Relaxed surfaces of Na3Li3Lu4O9 (P21/m)

Miller indices refer to the conventional cell with roughly a = 5.8 Å, b = 3.3 Å, c = 24.6 Å, beta = 94.5°. A slab's termination, or an adsorbate's site, needn't be the most stable one. Unless it was free, the lattice is the bulk crystal's, which may come from another functional.

A (001) slab (6 Li, 8 Lu, 6 Na and 18 O atoms), relaxed in r2SCAN with the first 22 atoms held:
38
Lattice="3.302 0 0 0 5.7435 0 0 0 38.5736" pbc="T T F"
Lu 0.825 3.379 12.305
Lu 2.476 0.466 12.494
O 2.476 4.264 13.53
O 0.825 1.481 13.588
Na 2.476 2.417 15.122
Na 0.825 5.234 15.167
O 2.476 0.462 16.724
O 0.825 3.349 16.734
Lu 0.825 1.429 17.877
Lu 2.476 4.3 17.9
O 2.476 2.382 19.045
O 0.825 5.263 19.053
Na 2.476 0.476 20.629
Na 0.825 3.335 20.636
O 0.825 1.428 22.22
O 2.476 4.291 22.212
Lu 2.476 2.382 23.388
Lu 0.825 5.255 23.365
O 2.476 0.462 24.531
O 0.825 3.349 24.541
Na 0.825 1.394 26.143
Na 2.476 4.321 26.098
Li 0.825 3.351 7.714
Li 2.476 0.47 7.973
O 2.476 4.295 8.375
O 0.825 1.506 8.524
Li 2.476 2.566 9.12
Li 0.825 4.954 9.268
Li 0.825 1.323 10.301
O 2.476 2.289 11.212
O 0.825 5.351 11.298
O 2.476 2.312 27.659
O 0.825 5.319 27.761
Lu 0.825 3.343 28.73
Lu 2.476 0.428 29.003
O 2.476 4.178 29.921
O 0.825 1.582 30.102
Li 2.476 2.553 30.901

A (10-3) slab (18 Li, 24 Lu, 18 Na and 54 O atoms), relaxed in r2SCAN:
114
Lattice="3.302 0 0 0 28.8353 0 0 0 29.6884" pbc="T T F"
Li 0.825 20.467 7.714
O 2.476 19.172 8.029
Na 0.825 14.188 8.293
O 2.476 12.373 8.434
O 2.476 16.234 8.431
Lu 0.825 17.769 8.463
Na 0.825 7.486 8.667
Lu 0.825 10.983 8.656
O 2.476 5.657 8.792
O 2.476 9.437 8.757
Li 2.476 22.957 8.831
O 0.825 21.792 8.925
Na 0.825 0.78 9.023
Lu 0.825 4.274 9.007
O 2.476 2.729 9.121
O 2.476 27.793 9.133
Lu 0.825 26.39 9.316
Li 2.476 20.663 9.44
O 2.476 24.887 9.445
Lu 2.476 15.956 10.598
O 0.825 17.478 10.557
O 0.825 10.855 10.786
Li 0.825 21.665 10.771
Na 2.476 12.724 10.867
O 0.825 14.523 10.876
Lu 2.476 9.318 10.96
O 0.825 4.167 11.143
Na 2.476 6.029 11.196
O 0.825 7.864 11.205
Lu 2.476 2.634 11.322
O 2.476 20.548 11.362
O 0.825 26.264 11.465
Na 2.476 28.166 11.52
O 0.825 1.174 11.565
Li 0.825 19.471 11.568
Lu 2.476 24.756 11.616
O 0.825 23.262 12.014
Li 2.476 21.984 12.421
Li 0.825 17.36 12.496
O 2.476 16.087 12.838
O 2.476 9.351 13.216
Na 0.825 11.163 13.211
Lu 0.825 14.578 13.175
O 2.476 13.068 13.256
Li 2.476 19.845 13.348
Lu 0.825 7.866 13.454
O 2.476 2.664 13.583
Na 0.825 4.503 13.608
O 2.476 6.367 13.648
O 0.825 18.763 13.596
Lu 0.825 1.179 13.803
O 2.476 24.899 13.925
Na 0.825 26.678 13.92
O 2.476 28.516 14
Li 2.476 17.628 14.204
Lu 0.825 23.442 14.23
O 2.476 21.97 14.338
O 0.825 14.371 15.35
Lu 2.476 12.899 15.459
Li 0.825 18.713 15.484
O 0.825 7.824 15.688
Na 2.476 9.663 15.768
O 0.825 11.442 15.764
Lu 2.476 6.327 15.885
O 0.825 1.138 16.041
Na 2.476 3.002 16.08
O 0.825 4.841 16.106
O 2.476 17.577 16.092
Lu 2.476 28.475 16.235
Li 0.825 16.495 16.34
O 0.825 23.272 16.433
Lu 2.476 21.763 16.513
Na 2.476 25.178 16.477
O 0.825 26.99 16.472
O 0.825 20.254 16.851
Li 2.476 18.981 17.192
Li 0.825 14.357 17.267
O 2.476 13.079 17.675
O 2.476 6.331 18.124
Lu 0.825 11.585 18.072
Li 2.476 16.869 18.121
Na 0.825 8.175 18.169
O 2.476 10.077 18.224
O 0.825 15.793 18.326
Lu 0.825 4.872 18.367
Na 0.825 1.476 18.492
O 2.476 3.338 18.546
O 2.476 28.477 18.483
Lu 0.825 27.023 18.729
O 2.476 21.818 18.812
Na 0.825 23.617 18.821
Li 2.476 14.676 18.917
O 2.476 25.486 18.902
O 2.476 18.862 19.131
Lu 0.825 20.384 19.09
O 0.825 11.454 20.243
Li 0.825 15.678 20.248
Lu 2.476 9.951 20.372
O 0.825 4.777 20.568
O 0.825 8.548 20.555
Lu 2.476 3.231 20.681
Na 2.476 6.726 20.665
O 2.476 14.549 20.763
O 0.825 1.848 20.896
Li 0.825 13.384 20.857
O 0.825 26.904 20.932
Na 2.476 0.02 21.021
Lu 2.476 25.358 21.033
Lu 2.476 18.572 21.226
O 0.825 20.107 21.257
O 0.825 23.968 21.255
Na 2.476 22.153 21.396
O 0.825 17.169 21.659
Li 2.476 15.873 21.974

A (10-2) slab (12 Li, 16 Lu, 12 Na and 36 O atoms), relaxed in r2SCAN:
76
Lattice="3.302 0 0 0 26.2438 0 0 0 28.7798" pbc="T T F"
O 0.825 19.188 7.586
Lu 2.476 17.985 7.932
O 0.825 16.492 8.562
Na 2.476 14.756 8.794
O 0.825 12.967 9.206
Li 0.825 19.899 9.292
Lu 2.476 11.668 9.653
Li 2.476 21.961 9.986
O 0.825 10.165 10.071
O 2.476 18.509 10.069
Na 2.476 8.308 10.306
O 0.825 21.304 10.456
Lu 0.825 17.093 10.643
O 0.825 6.546 10.759
Lu 2.476 5.24 11.224
O 2.476 15.668 11.177
Li 2.476 20.089 11.299
Na 0.825 13.841 11.441
O 0.825 3.734 11.628
O 2.476 11.992 11.771
Na 2.476 1.878 11.886
Lu 0.825 10.524 12.238
O 0.825 0.068 12.338
Li 0.825 21.575 12.306
O 2.476 9.149 12.773
Lu 2.476 25.045 12.831
O 0.825 17.425 12.97
Na 0.825 7.371 13.067
O 2.476 20.616 13.115
O 0.825 23.464 13.243
O 2.476 5.544 13.339
Lu 2.476 16.055 13.303
Li 0.825 19.552 13.582
Lu 0.825 4.078 13.81
Li 2.476 22.28 13.811
O 0.825 14.579 13.86
Na 2.476 12.768 14.107
O 2.476 2.696 14.328
O 0.825 11.001 14.452
Na 0.825 0.93 14.672
O 2.476 25.363 14.92
Lu 2.476 9.619 14.97
Li 0.825 17.661 14.969
Li 2.476 20.39 15.198
O 0.825 8.153 15.441
O 2.476 16.478 15.537
Lu 0.825 23.886 15.477
Na 2.476 6.327 15.712
O 0.825 19.326 15.665
O 2.476 22.516 15.81
Lu 0.825 14.896 15.949
O 0.825 4.549 16.006
O 2.476 13.63 16.442
Lu 2.476 3.173 16.541
Li 2.476 18.366 16.474
Na 0.825 11.82 16.894
O 0.825 1.706 17.009
O 2.476 9.964 17.152
Na 2.476 26.1 17.339
Li 0.825 19.853 17.481
Lu 0.825 8.457 17.556
O 0.825 24.273 17.603
O 2.476 7.151 18.021
Lu 2.476 22.848 18.137
O 2.476 18.638 18.324
Na 0.825 5.39 18.473
O 2.476 3.533 18.709
O 0.825 21.432 18.711
Li 0.825 17.981 18.794
Lu 0.825 2.029 19.127
Li 2.476 20.042 19.487
O 2.476 0.731 19.573
Na 0.825 25.186 19.986
O 2.476 23.45 20.217
Lu 0.825 21.956 20.848
O 2.476 20.754 21.193
